Ba2Sb2O2Te3 (C2/m)

This crystal was derived from Ba2Bi2O2Te3 (C2/m; itself a constructed crystal) by replacing Bi by Sb.

Method
Our DFT code relaxed the cell in r2SCAN, with our DFT code's soft PAW datasets, plane waves to 500 eV, Gaussian smearing of 0.02 eV. That geometry also served for the hybrid HSE06 (our DFT code). A copy was also relaxed with PBEsol (our DFT code).

Computing times, on virtual CPUs of a shared AMD EPYC server
Method | k-points | One run
r2SCAN (our DFT code) | 6×6×6 | 2.1 min on 1 CPU
PBEsol (our DFT code) | 6×6×6 | 74 s on 1 CPU
r2SCAN-L (VASP) | 6×6×6 | not given
r2SCAN+D3(BJ) (our DFT code) | 6×6×6 | 90 s on 1 CPU
HSE06 (our DFT code) | 3×3×3 | 51 s on 2 CPUs
One run is the wall time to compute the 9-atom cell from scratch, at fixed geometry with those k-points, plus any analysis of its bands, orbitals and charges, which differs between methods.

Spin-orbit coupling is left out of the properties listed below, though the crystal holds Sb and Te.

Structure
data_Ba2Sb2O2Te3
_symmetry_space_group_name_H-M 'C2/m'
_symmetry_Int_Tables_number 12
_cell_length_a 14.533
_cell_length_b 4.357
_cell_length_c 10.14
_cell_angle_alpha 90
_cell_angle_beta 122.54
_cell_angle_gamma 90
loop_
_atom_site_label
_atom_site_fract_x
_atom_site_fract_y
_atom_site_fract_z
O1 0.3138 0 0.655
Te1 0 0 0
Te2 0.36 0 0.2772
Ba1 0.108 0 0.4009
Sb1 0.6862 0 0.1506

Ba has 3 O at 2.66 to 2.70 and 1 Te at 3.48 Å; Sb has 1 O at 1.97 and 4 Te at 3.05 to 3.16 Å.

Stability
At 0 K, r2SCAN finds no imaginary vibration at the zone centre.

Properties
Property | Method and value
Band gap (eV) | r2SCAN gives 0.95, HSE06 gives 1.16, PBEsol gives 0.73
Formation energy (eV/atom) | r2SCAN gives −1.536, PBEsol gives −1.400
Volume per atom (Å³) | r2SCAN gives 30.07, PBEsol gives 28.42
Bulk modulus (GPa) | PBEsol gives 34
Shear modulus (GPa) | PBEsol gives 21
Debye temperature from elasticity (K) | PBEsol gives 200

In r2SCAN the gap is nearly direct; the valence edge is mainly Te p.